Relaxed structures: I4/mmm NbGa3(101) on P63/mmc Hf3Al3C5(0001)

6 cells of NbGa3(101) on 12 of Hf3Al3C5(0001), with [10-1] along [1-210]; the film is strained by +4.9% and +1.2% in the plane and −1.4% along its normal. The learned potential PET-MAD placed the film on the substrate, for up to three pairs of terminations. DFT then relaxed up to 6 Å on each side of the interface, with the rest of the substrate held and the rest of the film rigid, and the same atoms of each slab alone.

The interface (36 Al, 60 C, 72 Ga, 36 Hf and 24 Nb atoms), relaxed in r2SCAN+rVV10:
228
Lattice="-4.9684 -8.6055 0 9.9368 -5.737 0 0 0 40.32" pbc="T T F"
Al 3.309 -11.476 6.898
Al 6.622 -11.476 6.898
Al -1.659 -8.608 6.898
Al 1.653 -8.608 6.898
Al 4.966 -8.608 6.898
Al 8.278 -8.608 6.898
Al -0.003 -5.739 6.898
Al 3.31 -5.739 6.898
Al 6.622 -5.739 6.898
Al 1.653 -2.871 6.898
Al 4.966 -2.871 6.898
Al -0.003 -0.002 6.898
C 1.654 -10.521 7.118
C 4.966 -10.521 7.118
C -3.315 -7.652 7.118
C -0.003 -7.652 7.118
C 3.31 -7.652 7.118
C 6.622 -7.652 7.118
C -1.659 -4.784 7.118
C 1.654 -4.784 7.118
C 4.966 -4.784 7.118
C 8.278 -4.784 7.118
C -0.003 -1.915 7.118
C 3.31 -1.915 7.118
Al 3.314 -13.385 9.078
Al -1.655 -10.517 9.078
Al 1.658 -10.517 9.078
Al 4.97 -10.517 9.078
Al -3.311 -7.648 9.078
Al 0.002 -7.648 9.078
Al 3.314 -7.648 9.078
Al 6.626 -7.648 9.078
Al -1.655 -4.78 9.078
Al 1.658 -4.78 9.078
Al 4.97 -4.78 9.078
Al 0.002 -1.911 9.078
C 3.313 -11.473 9.988
C -1.656 -8.605 9.988
C 1.657 -8.605 9.988
C 4.969 -8.605 9.988
C -3.312 -5.736 9.988
C 0 -5.736 9.988
C 3.313 -5.736 9.988
C 6.625 -5.736 9.988
C -1.656 -2.868 9.988
C 1.657 -2.868 9.988
C 4.969 -2.868 9.988
C 0 0.001 9.988
Hf 4.968 -12.431 11.37
Hf 0 -9.563 11.37
Hf 3.312 -9.563 11.37
Hf 6.624 -9.563 11.37
Hf -1.657 -6.694 11.37
Hf 1.656 -6.694 11.37
Hf 4.968 -6.694 11.37
Hf 8.28 -6.694 11.37
Hf 0 -3.825 11.37
Hf 3.312 -3.825 11.37
Hf 6.624 -3.825 11.37
Hf 1.656 -0.957 11.37
C 1.656 -10.518 12.666
C 4.968 -10.518 12.666
C -3.312 -7.649 12.666
C 0 -7.649 12.666
C 3.312 -7.649 12.666
C 6.625 -7.649 12.666
C -1.656 -4.781 12.666
C 1.656 -4.781 12.666
C 4.968 -4.781 12.666
C 8.281 -4.781 12.666
C 0 -1.912 12.666
C 3.312 -1.912 12.666
Hf 0.005 -11.47 14.002
Hf 3.31 -11.478 14.004
Hf -1.659 -8.603 14.008
Hf 1.653 -8.605 14.012
Hf 4.974 -8.607 14.001
Hf -3.313 -5.738 14.003
Hf -0.005 -5.733 14.005
Hf 3.316 -5.741 13.998
Hf 6.631 -5.74 14.01
Hf -1.658 -2.871 14.013
Hf 1.652 -2.866 14.002
Hf 0 -0.001 14.009
C 4.966 -12.428 15.349
C 3.311 -9.564 15.345
C -0.002 -3.827 15.347
C 0.008 -9.561 15.364
C 6.623 -9.569 15.352
C -1.648 -6.699 15.362
C 1.657 -6.698 15.354
C 4.973 -6.685 15.356
C 8.285 -6.698 15.354
C 3.317 -3.821 15.352
C 6.624 -3.826 15.359
C 1.661 -0.96 15.353
Hf -1.645 -10.518 16.63
Hf 4.954 -10.529 16.599
Hf 3.339 -7.66 16.625
Hf -0.01 -7.622 16.649
Hf 1.652 -4.781 16.617
Hf 4.971 -4.773 16.625
Hf -0.009 -1.919 16.631
Hf 1.662 -10.525 16.657
Hf 6.636 -7.661 16.671
Hf -3.311 -7.641 16.657
Hf -1.669 -4.786 16.675
Hf 8.29 -4.795 16.66
C 4.958 -8.585 18.023
C -3.317 -5.756 18.023
C 1.649 -2.887 18.028
C 0.005 -11.466 18.103
C 3.29 -11.462 18.068
C -4.956 -8.595 18.057
C -1.639 -8.621 18.074
C 1.698 -8.625 18.104
C 6.665 -5.757 18.054
C 0.03 -5.734 18.072
C 3.325 -5.723 18.052
C -1.662 -2.902 18.09
Al 1.637 -1.014 18.831
Al 4.98 -12.338 18.925
Al 6.476 -9.639 18.914
Al 0.026 -9.484 18.918
Al 1.748 -6.739 18.874
Al 4.993 -6.603 18.867
Al 3.375 -9.574 18.999
Al -1.659 -6.702 19.039
Al 8.332 -6.72 19.016
Al 3.244 -3.858 18.961
Al 6.645 -3.895 18.952
Al 0.048 -3.812 18.956
Ga 0.002 -11.321 20.711
Ga 0.868 -5.715 20.946
Ga 3.612 -13.135 20.971
Ga 4.37 -7.754 20.974
Ga -2.11 -3.932 21.038
Ga -3.025 -8.951 21.14
Nb 1.733 -8.438 21.502
Nb 5.088 -10.455 21.622
Nb 5.925 -5.152 21.614
Nb 2.427 -3.254 21.653
Nb -1.633 -6.613 21.843
Nb -0.742 -1.399 21.782
Ga 2.326 -11.221 22.211
Ga -0.878 -9.342 22.324
Ga 3.127 -5.943 22.345
Ga 6.524 -7.904 22.377
Ga 5.648 -13.106 22.541
Ga -0.138 -4.067 22.576
Ga 3.702 -8.892 23.305
Ga 4.59 -3.568 23.282
Ga 7.035 -10.711 23.424
Ga 0.471 -6.944 23.36
Ga 7.863 -5.482 23.378
Ga 1.311 -1.608 23.415
Ga 1.034 -9.741 24.123
Ga 5.138 -6.394 24.145
Ga 4.284 -11.605 24.18
Ga 8.462 -8.251 24.242
Ga -2.247 -7.824 24.239
Ga 1.892 -4.465 24.211
Nb 5.75 -9.126 25.091
Nb 2.482 -7.231 25.069
Nb 9.89 -5.809 25.117
Nb -0.842 -5.337 25.116
Nb 6.602 -3.854 25.068
Nb 3.322 -1.999 25.083
Ga 6.376 -11.9 25.918
Ga 3.074 -9.97 25.912
Ga -0.204 -8.088 25.917
Ga 7.201 -6.623 25.923
Ga 3.933 -4.722 25.908
Ga 0.602 -2.817 25.922
Ga 3.702 -12.737 26.777
Ga 0.39 -10.824 26.777
Ga -2.922 -8.912 26.777
Ga 4.53 -7.478 26.777
Ga 1.218 -5.565 26.777
Ga -2.094 -3.653 26.777
Ga 5.137 -10.249 27.623
Ga 1.824 -8.337 27.623
Ga -1.488 -6.424 27.623
Ga 5.965 -4.99 27.623
Ga 2.652 -3.078 27.623
Ga -0.66 -1.165 27.623
Nb 2.44 -11.098 28.489
Nb -0.873 -9.186 28.489
Nb 6.58 -7.752 28.489
Nb -4.185 -7.274 28.489
Nb 3.268 -5.839 28.489
Nb -0.045 -3.927 28.489
Ga 3.882 -8.593 29.37
Ga 0.57 -6.681 29.37
Ga 8.023 -5.247 29.37
Ga -2.742 -4.769 29.37
Ga 4.71 -3.334 29.37
Ga 1.398 -1.422 29.37
Ga 4.508 -11.339 30.211
Ga 1.196 -9.427 30.211
Ga -2.116 -7.515 30.211
Ga 5.336 -6.08 30.211
Ga 2.024 -4.168 30.211
Ga -1.288 -2.256 30.211
Ga 1.81 -12.182 30.998
Ga -1.502 -10.27 30.998
Ga 5.95 -8.836 30.998
Ga -4.814 -8.357 30.998
Ga 2.638 -6.923 30.998
Ga -0.674 -5.011 30.998
Nb 3.235 -9.721 31.913
Nb -0.078 -7.809 31.913
Nb 7.375 -6.375 31.913
Nb -3.39 -5.897 31.913
Nb 4.063 -4.462 31.913
Nb 0.75 -2.55 31.913
Ga 3.944 -12.324 32.908
Ga 0.632 -10.412 32.908
Ga -2.68 -8.5 32.908
Ga 4.772 -7.065 32.908
Ga 1.46 -5.153 32.908
Ga -1.852 -3.241 32.908
Ga 5.552 -9.532 33.479
Ga 2.239 -7.62 33.479
Ga -1.073 -5.707 33.479
Ga 6.38 -4.273 33.479
Ga 3.067 -2.361 33.479
Ga -0.245 -0.448 33.479

The strained slab of I4/mmm NbGa3(101) alone (72 Ga and 24 Nb atoms), relaxed in r2SCAN+rVV10:
96
Lattice="-4.9684 -8.6055 0 9.9368 -5.737 0 0 0 26.88" pbc="T T F"
Ga -3.195 -9.445 7.157
Ga 4.255 -8.014 7.155
Ga 3.56 -12.931 7.343
Ga 0.345 -11.076 7.342
Ga 1.075 -5.763 7.342
Ga -2.141 -3.908 7.341
Nb 5.151 -10.358 8.193
Ga -0.901 -9.102 8.225
Nb 1.778 -8.411 8.193
Ga 6.552 -7.665 8.214
Ga -4.043 -7.284 8.219
Nb -1.451 -6.426 8.21
Ga 3.411 -5.849 8.21
Nb 6.002 -4.991 8.209
Nb 2.667 -3.187 8.192
Nb -0.707 -1.239 8.192
Ga 2.494 -11.065 8.704
Ga 0.01 -3.893 8.698
Ga 3.933 -8.573 9.749
Ga 0.589 -6.758 9.825
Ga 8.041 -5.325 9.825
Ga -2.759 -4.825 9.824
Ga 4.692 -3.392 9.824
Ga 1.447 -1.405 9.751
Ga -2.219 -7.754 10.521
Ga 5.234 -6.319 10.52
Ga 4.443 -11.621 10.553
Ga 1.039 -9.656 10.553
Ga 8.491 -8.222 10.552
Ga 1.959 -4.45 10.552
Nb 5.806 -9.136 11.57
Nb 2.509 -7.233 11.57
Nb -0.797 -5.293 11.555
Nb 6.655 -3.858 11.554
Nb 3.322 -1.964 11.569
Nb 0.026 -0.061 11.57
Ga 3.114 -9.993 12.263
Ga -0.214 -8.075 12.295
Ga 7.239 -6.641 12.294
Ga -3.5 -6.178 12.295
Ga 3.953 -4.744 12.294
Ga 0.629 -2.822 12.263
Ga 3.745 -12.725 13.214
Ga 0.433 -10.812 13.214
Ga -2.879 -8.9 13.214
Ga 4.573 -7.465 13.214
Ga 1.261 -5.553 13.214
Ga -2.051 -3.641 13.214
Ga 5.179 -10.237 14.061
Ga 1.867 -8.325 14.061
Ga -1.445 -6.412 14.061
Ga 6.008 -4.978 14.061
Ga 2.695 -3.066 14.061
Ga -0.617 -1.153 14.061
Nb 2.482 -11.086 14.926
Nb -0.83 -9.174 14.926
Nb 6.623 -7.74 14.926
Nb -4.142 -7.261 14.926
Nb 3.311 -5.827 14.926
Nb -0.002 -3.915 14.926
Ga 3.925 -8.581 15.807
Ga 0.613 -6.669 15.807
Ga 8.066 -5.234 15.807
Ga -2.699 -4.756 15.807
Ga 4.753 -3.322 15.807
Ga 1.441 -1.41 15.807
Ga 4.551 -11.327 16.649
Ga 1.239 -9.415 16.649
Ga -2.073 -7.503 16.649
Ga 5.379 -6.068 16.649
Ga 2.067 -4.156 16.649
Ga -1.245 -2.244 16.649
Ga 1.853 -12.17 17.436
Ga -1.459 -10.258 17.436
Ga 5.993 -8.823 17.436
Ga -4.772 -8.345 17.436
Ga 2.681 -6.911 17.436
Ga -0.631 -4.999 17.436
Nb 3.277 -9.709 18.35
Nb -0.035 -7.797 18.35
Nb 7.418 -6.363 18.35
Nb -3.347 -5.885 18.35
Nb 4.105 -4.45 18.35
Nb 0.793 -2.538 18.35
Ga 3.987 -12.312 19.345
Ga 0.675 -10.4 19.345
Ga -2.638 -8.488 19.345
Ga 4.815 -7.053 19.345
Ga 1.503 -5.141 19.345
Ga -1.81 -3.229 19.345
Ga 5.594 -9.52 19.916
Ga 2.282 -7.607 19.916
Ga -1.03 -5.695 19.916
Ga 6.422 -4.261 19.916
Ga 3.11 -2.348 19.916
Ga -0.202 -0.436 19.916

The interface (36 Al, 60 C, 72 Ga, 36 Hf and 24 Nb atoms), relaxed in r2SCAN+rVV10:
228
Lattice="-4.9684 -8.6055 0 9.9368 -5.737 0 0 0 40.32" pbc="T T F"
Al 3.309 -11.476 6.858
Al 6.622 -11.476 6.858
Al -1.659 -8.608 6.858
Al 1.653 -8.608 6.858
Al 4.966 -8.608 6.858
Al 8.278 -8.608 6.858
Al -0.003 -5.739 6.858
Al 3.31 -5.739 6.858
Al 6.622 -5.739 6.858
Al 1.653 -2.871 6.858
Al 4.966 -2.871 6.858
Al -0.003 -0.002 6.858
C 1.654 -10.521 7.079
C 4.966 -10.521 7.079
C -3.315 -7.652 7.079
C -0.003 -7.652 7.079
C 3.31 -7.652 7.079
C 6.622 -7.652 7.079
C -1.659 -4.784 7.079
C 1.654 -4.784 7.079
C 4.966 -4.784 7.079
C 8.278 -4.784 7.079
C -0.003 -1.915 7.079
C 3.31 -1.915 7.079
Al 3.314 -13.385 9.039
Al -1.655 -10.517 9.039
Al 1.658 -10.517 9.039
Al 4.97 -10.517 9.039
Al -3.311 -7.648 9.039
Al 0.002 -7.648 9.039
Al 3.314 -7.648 9.039
Al 6.626 -7.648 9.039
Al -1.655 -4.78 9.039
Al 1.658 -4.78 9.039
Al 4.97 -4.78 9.039
Al 0.002 -1.911 9.039
C 3.313 -11.473 9.948
C -1.656 -8.605 9.948
C 1.657 -8.605 9.948
C 4.969 -8.605 9.948
C -3.312 -5.736 9.948
C 0 -5.736 9.948
C 3.313 -5.736 9.948
C 6.625 -5.736 9.948
C -1.656 -2.868 9.948
C 1.657 -2.868 9.948
C 4.969 -2.868 9.948
C 0 0.001 9.948
Hf 4.968 -12.431 11.331
Hf 0 -9.563 11.331
Hf 3.312 -9.563 11.331
Hf 6.624 -9.563 11.331
Hf -1.657 -6.694 11.331
Hf 1.656 -6.694 11.331
Hf 4.968 -6.694 11.331
Hf 8.28 -6.694 11.331
Hf 0 -3.825 11.331
Hf 3.312 -3.825 11.331
Hf 6.624 -3.825 11.331
Hf 1.656 -0.957 11.331
C 1.656 -10.518 12.627
C 4.968 -10.518 12.627
C -3.312 -7.649 12.627
C 0 -7.649 12.627
C 3.312 -7.649 12.627
C 6.625 -7.649 12.627
C -1.656 -4.781 12.627
C 1.656 -4.781 12.627
C 4.968 -4.781 12.627
C 8.281 -4.781 12.627
C 0 -1.912 12.627
C 3.312 -1.912 12.627
Hf 3.312 -11.477 13.961
Hf 6.621 -11.475 13.966
Hf -1.663 -8.606 13.96
Hf 1.655 -8.604 13.952
Hf 4.966 -8.605 13.957
Hf -0.002 -5.733 13.958
Hf 3.31 -5.736 13.96
Hf 6.625 -5.738 13.962
Hf -1.656 -2.868 13.968
Hf 1.653 -2.867 13.967
Hf 4.968 -2.871 13.954
Hf 0 -0.001 13.972
C 4.968 -12.438 15.333
C -0.012 -9.558 15.311
C 3.311 -9.565 15.306
C 6.623 -9.563 15.328
C -1.663 -6.691 15.333
C 1.653 -6.691 15.315
C 4.968 -6.696 15.307
C 8.284 -6.698 15.34
C -0.001 -3.817 15.336
C 3.309 -3.82 15.319
C 6.628 -3.832 15.317
C 1.649 -0.956 15.344
Hf -1.647 -10.516 16.578
Hf 1.65 -10.515 16.576
Hf 4.952 -10.512 16.583
Hf -0.002 -7.655 16.569
Hf -3.319 -7.645 16.62
Hf 3.31 -7.648 16.576
Hf 6.6 -7.645 16.59
Hf -1.648 -4.787 16.591
Hf 1.664 -4.778 16.601
Hf 4.958 -4.788 16.583
Hf 8.279 -4.786 16.599
Hf -0.001 -1.916 16.617
C -0.003 -11.47 17.981
C 3.302 -11.463 18.032
C 1.642 -8.623 17.998
C 4.941 -8.593 18.004
C 6.599 -5.769 18.038
C 0.018 -5.735 18.019
C 3.32 -5.729 18.027
C 6.615 -11.487 18.084
C -4.958 -8.598 18.128
C -1.639 -8.595 18.065
C -1.652 -2.883 18.107
C 1.649 -2.873 18.11
Al 6.611 -9.58 18.816
Al 1.639 -6.724 18.799
Al 6.595 -3.838 18.767
Al 4.92 -12.351 18.915
Al -3.218 -9.589 18.943
Al 0.026 -9.57 18.877
Al 3.287 -9.539 18.869
Al -1.631 -6.697 18.884
Al 4.939 -6.707 18.944
Al 8.231 -6.718 18.898
Al 0.002 -3.842 18.901
Al 3.344 -3.798 18.903
Ga 4.963 -14.241 20.786
Ga -1.433 -10.375 20.89
Ga 2.817 -6.947 20.929
Ga 5.769 -9.006 21.04
Ga -0.863 -5.447 21.012
Ga 6.617 -3.865 21.153
Ga 3.209 -9.772 21.419
Ga -0.057 -7.857 21.501
Ga 7.507 -6.445 21.502
Ga 4.002 -4.404 21.456
Ga -3.35 -5.929 21.654
Ga 0.765 -2.468 21.749
Nb 4.066 -12.335 22.543
Nb 4.883 -6.975 22.521
Nb 0.671 -10.327 22.575
Nb -2.768 -8.605 22.555
Nb 1.469 -5.107 22.587
Nb -1.821 -3.284 22.647
Ga 2.088 -7.927 23.258
Ga 2.919 -2.72 23.323
Ga 5.395 -9.864 23.401
Ga 9.471 -6.522 23.371
Ga -1.245 -6.099 23.46
Ga 6.228 -4.592 23.462
Ga 2.727 -10.685 24.198
Ga -0.649 -8.787 24.23
Ga 3.519 -5.436 24.222
Ga 6.848 -7.387 24.267
Ga -3.948 -6.963 24.285
Ga 0.177 -3.595 24.307
Ga 4.119 -8.194 25.014
Ga 0.841 -6.337 25.048
Ga 4.946 -2.926 25.049
Ga 1.633 -1.094 25.044
Ga 8.292 -4.874 25.063
Ga -2.504 -4.421 25.072
Nb 4.74 -10.986 25.939
Nb 1.443 -9.065 25.921
Nb 5.575 -5.718 25.932
Nb -1.885 -7.18 25.965
Nb 2.268 -3.826 25.954
Nb -1.059 -1.908 25.976
Ga 2.036 -11.854 26.817
Ga -1.276 -9.941 26.817
Ga 6.176 -8.507 26.817
Ga -4.588 -8.029 26.817
Ga 2.864 -6.595 26.817
Ga -0.448 -4.683 26.817
Ga 3.477 -9.363 27.655
Ga 0.164 -7.451 27.655
Ga 7.617 -6.017 27.655
Ga -3.148 -5.539 27.655
Ga 4.304 -4.104 27.655
Ga 0.992 -2.192 27.655
Ga 4.083 -12.135 28.502
Ga 0.771 -10.222 28.502
Ga -2.542 -8.31 28.502
Ga 4.911 -6.876 28.502
Ga 1.599 -4.963 28.502
Ga -1.714 -3.051 28.502
Nb 5.523 -9.642 29.312
Nb 2.211 -7.729 29.312
Nb -1.102 -5.817 29.312
Nb 6.351 -4.383 29.312
Nb 3.038 -2.47 29.312
Nb -0.274 -0.558 29.312
Ga 2.83 -10.48 30.296
Ga -0.482 -8.568 30.296
Ga 6.97 -7.133 30.296
Ga -3.795 -6.655 30.296
Ga 3.658 -5.221 30.296
Ga 0.346 -3.309 30.296
Ga 3.39 -13.339 31.016
Ga 0.078 -11.427 31.016
Ga -3.234 -9.515 31.016
Ga 4.218 -8.081 31.016
Ga 0.906 -6.168 31.016
Ga -2.406 -4.256 31.016
Ga 4.79 -10.915 32.346
Ga 1.478 -9.003 32.346
Ga -1.834 -7.09 32.346
Ga 5.618 -5.656 32.346
Ga 2.306 -3.744 32.346
Ga -1.006 -1.831 32.346
Nb 2.124 -11.704 32.664
Nb -1.188 -9.792 32.664
Nb 6.265 -8.358 32.664
Nb -4.5 -7.88 32.664
Nb 2.952 -6.445 32.664
Nb -0.36 -4.533 32.664
Ga 3.766 -8.864 33.593
Ga 0.454 -6.952 33.593
Ga 7.906 -5.517 33.593
Ga -2.859 -5.039 33.593
Ga 4.594 -3.605 33.593
Ga 1.282 -1.693 33.593

The strained slab of I4/mmm NbGa3(101) alone (72 Ga and 24 Nb atoms), relaxed in r2SCAN+rVV10:
96
Lattice="-4.9684 -8.6055 0 9.9368 -5.737 0 0 0 25.92" pbc="T T F"
Ga 5.721 -9.272 6.593
Ga 2.411 -7.356 6.592
Ga -0.903 -5.445 6.592
Ga 6.549 -4.011 6.593
Ga 3.238 -2.099 6.592
Ga -0.073 -0.185 6.592
Ga 3.248 -9.728 7.27
Ga -0.063 -7.816 7.271
Ga 7.39 -6.382 7.271
Ga -3.377 -5.906 7.269
Ga 4.075 -4.472 7.268
Ga 0.764 -2.557 7.27
Nb 3.968 -12.306 8.229
Nb 0.657 -10.393 8.229
Nb -2.655 -8.482 8.229
Nb 4.797 -7.047 8.229
Nb 1.484 -5.135 8.229
Nb -1.828 -3.222 8.229
Ga 5.401 -9.825 9.115
Ga 2.089 -7.912 9.115
Ga -1.224 -6 9.114
Ga 6.228 -4.566 9.115
Ga 2.917 -2.654 9.114
Ga -0.396 -0.741 9.115
Ga 2.689 -10.699 9.925
Ga -0.624 -8.787 9.925
Ga 6.829 -7.352 9.926
Ga -3.936 -6.874 9.925
Ga 3.517 -5.439 9.925
Ga 0.204 -3.527 9.925
Ga 4.137 -8.19 10.748
Ga 0.824 -6.278 10.748
Ga 8.277 -4.843 10.748
Ga -2.488 -4.365 10.748
Ga 4.965 -2.931 10.748
Ga 1.652 -1.019 10.748
Nb 4.753 -10.949 11.631
Nb 1.441 -9.036 11.631
Nb -1.872 -7.124 11.631
Nb 5.581 -5.69 11.631
Nb 2.269 -3.778 11.631
Nb -1.044 -1.865 11.631
Ga 2.047 -11.807 12.505
Ga -1.265 -9.895 12.505
Ga 6.188 -8.46 12.505
Ga -4.577 -7.982 12.505
Ga 2.875 -6.548 12.505
Ga -0.437 -4.636 12.505
Ga 3.488 -9.316 13.344
Ga 0.176 -7.404 13.344
Ga 7.628 -5.97 13.344
Ga -3.137 -5.492 13.344
Ga 4.316 -4.058 13.344
Ga 1.004 -2.145 13.344
Ga 4.094 -12.088 14.19
Ga 0.782 -10.175 14.19
Ga -2.53 -8.263 14.19
Ga 4.922 -6.829 14.19
Ga 1.61 -4.917 14.19
Ga -1.702 -3.004 14.19
Nb 5.534 -9.595 15.001
Nb 2.222 -7.682 15.001
Nb -1.09 -5.77 15.001
Nb 6.362 -4.336 15.001
Nb 3.05 -2.424 15.001
Nb -0.262 -0.511 15.001
Ga 2.841 -10.433 15.985
Ga -0.471 -8.521 15.985
Ga 6.982 -7.087 15.985
Ga -3.783 -6.609 15.985
Ga 3.669 -5.174 15.985
Ga 0.357 -3.262 15.985
Ga 3.401 -13.293 16.705
Ga 0.089 -11.38 16.705
Ga -3.223 -9.468 16.705
Ga 4.23 -8.034 16.705
Ga 0.917 -6.121 16.705
Ga -2.395 -4.209 16.705
Ga 4.802 -10.868 18.034
Ga 1.489 -8.956 18.034
Ga -1.823 -7.044 18.034
Ga 5.63 -5.609 18.034
Ga 2.317 -3.697 18.034
Ga -0.995 -1.785 18.034
Nb 2.136 -11.657 18.353
Nb -1.177 -9.745 18.353
Nb 6.276 -8.311 18.353
Nb -4.489 -7.833 18.353
Nb 2.964 -6.398 18.353
Nb -0.348 -4.486 18.353
Ga 3.777 -8.817 19.281
Ga 0.465 -6.905 19.281
Ga 7.917 -5.47 19.281
Ga -2.847 -4.992 19.281
Ga 4.605 -3.558 19.281
Ga 1.293 -1.646 19.281
